Relaxed structures from a DFT study of these cases:
- a layer of atomic N on the Ir(111) surface; 10.3 N atoms/nm²
- subsurface interstitial N under the Ir(111) surface
- inward diffusion of N at the Ir(111) surface
- outward diffusion of N at the Ir(111) surface
- the transition state for diffusion of N into the Ir(111) surface

They can include metastable forms, forms that only their symmetry keeps from distorting, and reference structures, such as a clean host or a free molecule. Many lattices were held, and may come from another functional. Learned potentials proposed many of the starting structures, and made any amorphous part.

A slab (54 Ir and 6 N atoms), relaxed in rev-vdW-DF2 with the first 18 atoms held:
60
Lattice="8.1915 0 0 -4.0958 7.0941 0 0 0 24.6" pbc="T T F"
Ir 1.365 0.788 5.5
Ir 4.096 0.788 5.5
Ir 6.826 0.788 5.5
Ir 0 3.153 5.5
Ir 2.731 3.153 5.5
Ir 5.461 3.153 5.5
Ir -1.365 5.518 5.5
Ir 1.365 5.518 5.5
Ir 4.096 5.518 5.5
Ir 0 0 7.73
Ir 2.731 0 7.73
Ir 5.461 0 7.73
Ir -1.365 2.365 7.73
Ir 1.365 2.365 7.73
Ir 4.096 2.365 7.73
Ir -2.73 4.729 7.73
Ir 0 4.729 7.73
Ir 2.73 4.729 7.73
Ir 0.001 1.576 9.904
Ir 2.729 1.578 9.937
Ir 5.461 1.574 9.947
Ir -1.363 3.942 9.948
Ir 1.365 3.941 9.938
Ir 4.097 3.94 9.935
Ir -2.732 6.306 9.937
Ir 0 6.306 9.937
Ir 2.73 6.306 9.937
Ir 6.832 0.787 12.133
Ir 0.003 3.148 12.133
Ir 1.356 0.793 12.155
Ir 4.09 0.784 12.175
Ir 2.739 3.149 12.181
Ir 5.463 3.151 12.178
Ir -1.365 5.524 12.175
Ir 1.359 5.521 12.178
Ir 4.103 5.512 12.181
Ir 2.621 0.063 14.43
Ir 5.581 0.062 14.397
Ir -1.333 2.345 14.382
Ir 1.374 2.36 14.367
Ir 4.099 2.374 14.386
Ir 0.006 4.594 14.397
Ir 2.743 4.722 14.371
Ir 5.455 4.721 14.386
Ir -4.088 7.088 14.367
N 0.012 6.298 15.34
Ir 4.1 3.938 16.627
Ir -0.031 1.594 16.705
Ir 5.484 1.645 16.674
Ir -1.414 3.886 16.674
Ir 1.34 3.943 16.739
Ir 2.716 6.325 16.739
Ir -2.711 6.277 16.85
Ir 2.765 1.573 16.85
Ir 0.011 6.298 17.284
N 8.181 0.016 17.945
N 1.345 2.365 17.945
N 2.833 4.67 17.883
N 4.249 1.005 18.058
N -1.477 5.274 18.057
